Relaxed surfaces of GaZnAg6 (P4/mmm)

Miller indices refer to the conventional cell with roughly a = 4.1 Å, c = 8.1 Å. A slab's termination, or an adsorbate's site, needn't be the most stable one. Unless it was free, the lattice is the bulk crystal's, which may come from another functional.

A (112) slab (30 Ag, 5 Ga and 5 Zn atoms), relaxed in r2SCAN:
40
Lattice="5.7337 0 0 0 9.9479 0 0 0 23.7941" pbc="T T F"
Ga 0 6.66 7.108
Ag 0 1.669 7.233
Ag 1.44 4.174 7.211
Ag 4.293 4.174 7.211
Ag 2.867 6.662 7.182
Ag 1.422 9.152 7.219
Ag 4.312 9.152 7.219
Zn 2.867 1.686 7.255
Ag 2.867 0.012 9.54
Ga 2.867 5.022 9.539
Zn 0 9.947 9.542
Ag 1.43 2.506 9.558
Ag 4.303 2.506 9.558
Ag 0 5.003 9.594
Ag 1.434 7.486 9.58
Ag 4.3 7.486 9.58
Ag 1.432 0.829 11.853
Ag 4.301 0.829 11.853
Ga 0 3.339 11.897
Ag 2.867 3.339 11.897
Ag 1.432 5.848 11.941
Ag 4.301 5.848 11.941
Ag 0 8.312 11.897
Zn 2.867 8.312 11.897
Ag 0 1.674 14.2
Ag 1.43 4.171 14.236
Ag 4.303 4.171 14.236
Ag 1.434 9.139 14.214
Ag 4.3 9.139 14.214
Ga 2.867 1.655 14.255
Zn 0 6.678 14.252
Ag 2.867 6.665 14.254
Zn 2.867 4.991 16.539
Ag 2.867 0.015 16.612
Ag 1.44 2.503 16.583
Ag 4.293 2.503 16.583
Ag 0 5.008 16.562
Ag 1.422 7.473 16.575
Ag 4.312 7.473 16.575
Ga 0 0.017 16.686

A (001) slab (12 Ag, 2 Ga and 2 Zn atoms), relaxed in r2SCAN with the first 8 atoms held:
16
Lattice="4.0543 0 0 0 4.0543 0 0 0 28.6063" pbc="T T F"
Zn 0 0 11.265
Ag 2.027 2.027 11.265
Ag 2.027 0 13.277
Ag 0 2.027 13.277
Ga 0 0 15.329
Ag 2.027 2.027 15.329
Ag 2.027 0 17.382
Ag 0 2.027 17.382
Ga 0 0 7.225
Ag 2.027 2.027 7.188
Ag 2.027 0 9.258
Ag 0 2.027 9.258
Zn 0 0 19.432
Ag 2.027 2.027 19.375
Ag 2.027 0 21.344
Ag 0 2.027 21.344

A (113) slab (72 Ag, 12 Ga and 12 Zn atoms), relaxed in r2SCAN:
96
Lattice="5.7337 0 0 0 23.669 0 0 0 26.2157" pbc="T T F"
Ga 0 0.401 7.337
Ag 2.867 0.096 7.406
Ag 1.451 2.609 7.736
Ag 4.282 2.609 7.736
Ag 1.429 14.556 7.92
Ag 4.305 14.556 7.92
Ag 2.867 16.935 8.116
Ag 0 4.94 8.221
Zn 0 16.9 8.172
Zn 2.867 4.965 8.253
Ag 1.439 7.334 8.675
Ag 4.295 7.334 8.675
Ag 1.399 19.261 8.688
Ag 4.335 19.261 8.688
Ag 0 21.774 8.802
Ga 2.867 21.514 8.95
Ga 0 9.753 9.037
Ag 2.867 9.727 9.13
Ag 1.426 12.133 9.503
Ag 4.308 12.133 9.503
Ag 1.431 0.412 9.802
Ag 4.302 0.412 9.802
Zn 0 2.81 10.176
Ag 2.867 2.829 10.192
Zn 2.867 14.519 10.189
Ag 0 14.463 10.29
Ag 1.434 16.993 10.597
Ag 4.3 16.993 10.597
Ag 1.425 5.244 10.696
Ag 4.309 5.244 10.696
Ga 2.867 7.695 11.128
Ga 0 19.509 11.107
Ag 0 7.694 11.164
Ag 2.867 19.415 11.179
Ag 1.432 21.874 11.521
Ag 4.302 21.874 11.521
Ag 1.425 10.14 11.635
Ag 4.309 10.14 11.635
Ag 2.867 12.538 12.056
Ag 0 0.638 12.238
Zn 2.867 0.717 12.179
Zn 0 12.469 12.151
Ag 1.427 3.105 12.605
Ag 4.306 3.105 12.605
Ag 1.438 14.956 12.617
Ag 4.295 14.956 12.617
Ga 0 5.606 13.127
Ag 0 17.434 13.059
Ga 2.867 17.397 13.089
Ag 2.867 5.569 13.157
Ag 1.429 8.047 13.599
Ag 4.305 8.047 13.599
Ag 1.439 19.898 13.611
Ag 4.294 19.898 13.611
Zn 0 22.286 14.036
Ag 2.867 22.365 13.978
Zn 2.867 10.534 14.065
Ag 0 10.465 14.16
Ag 1.442 12.863 14.581
Ag 4.292 12.863 14.581
Ag 1.435 1.129 14.694
Ag 4.299 1.129 14.694
Ag 0 3.588 15.037
Ga 2.867 3.494 15.108
Ga 0 15.308 15.088
Ag 2.867 15.309 15.052
Ag 1.442 17.759 15.52
Ag 4.291 17.759 15.52
Ag 1.433 6.01 15.618
Ag 4.301 6.01 15.618
Ag 2.867 8.54 15.926
Zn 0 8.484 16.027
Ag 0 20.174 16.023
Zn 2.867 20.193 16.039
Ag 1.435 22.591 16.414
Ag 4.298 22.591 16.414
Ag 1.441 10.87 16.713
Ag 4.293 10.87 16.713
Ag 0 13.276 17.085
Ga 2.867 13.25 17.178
Ga 0 1.489 17.266
Ag 2.867 1.229 17.413
Ag 1.468 3.742 17.527
Ag 4.266 3.742 17.527
Ag 1.428 15.669 17.541
Ag 4.305 15.669 17.541
Zn 2.867 6.103 18.044
Zn 0 18.037 17.963
Ag 2.867 18.063 17.994
Ag 0 6.068 18.1
Ag 1.438 8.447 18.295
Ag 4.296 8.447 18.295
Ag 1.415 20.394 18.48
Ag 4.318 20.394 18.48
Ag 0 22.907 18.81
Ga 2.867 22.602 18.879

A (111) slab (48 Ag, 8 Ga and 8 Zn atoms), relaxed in r2SCAN:
64
Lattice="5.7337 0 0 0 17.2401 0 0 0 25.2146" pbc="T T F"
Ag 2.867 3.664 7.378
Zn 0 3.565 7.481
Ag 1.448 1.314 7.902
Ag 4.286 1.314 7.902
Ag 1.4 9.967 7.999
Ag 4.334 9.967 7.999
Ga 0 7.617 8.41
Ga 2.867 16.194 8.429
Ag 2.867 7.622 8.526
Ag 0 16.23 8.532
Ag 1.404 5.295 9.104
Ag 4.33 5.295 9.104
Ag 1.442 13.896 9.138
Ag 4.292 13.896 9.138
Zn 0 11.591 9.717
Ag 2.867 11.537 9.79
Ag 0 2.818 10.029
Zn 2.867 2.843 9.958
Ag 1.438 0.447 10.629
Ag 4.296 0.447 10.629
Ag 1.451 9.138 10.678
Ag 4.283 9.138 10.678
Ag 0 6.744 11.217
Ga 2.867 6.723 11.231
Ga 0 15.313 11.207
Ag 2.867 15.313 11.341
Ag 1.427 12.885 11.846
Ag 4.307 12.885 11.846
Ag 1.445 4.362 11.869
Ag 4.289 4.362 11.869
Zn 0 1.879 12.65
Ag 2.867 1.938 12.588
Ag 0 10.535 12.626
Zn 2.867 10.594 12.565
Ag 1.422 8.111 13.346
Ag 4.312 8.111 13.346
Ag 1.44 16.828 13.369
Ag 4.294 16.828 13.369
Ag 0 14.4 13.874
Ga 0 5.75 13.984
Ag 2.867 5.729 13.998
Ga 2.867 14.4 14.007
Ag 1.416 3.335 14.537
Ag 4.317 3.335 14.537
Ag 1.429 12.026 14.586
Ag 4.305 12.026 14.586
Ag 2.867 9.655 15.185
Zn 0 9.63 15.257
Ag 0 0.936 15.425
Zn 2.867 0.882 15.498
Ag 1.463 7.178 16.111
Ag 4.271 7.178 16.111
Ag 1.425 15.817 16.077
Ag 4.309 15.817 16.077
Ag 0 4.851 16.688
Ag 2.867 13.483 16.683
Ga 2.867 4.856 16.805
Ga 0 13.519 16.785
Ag 1.467 2.506 17.215
Ag 4.266 2.506 17.215
Ag 1.419 11.159 17.312
Ag 4.315 11.159 17.312
Zn 2.867 8.908 17.734
Ag 0 8.809 17.836
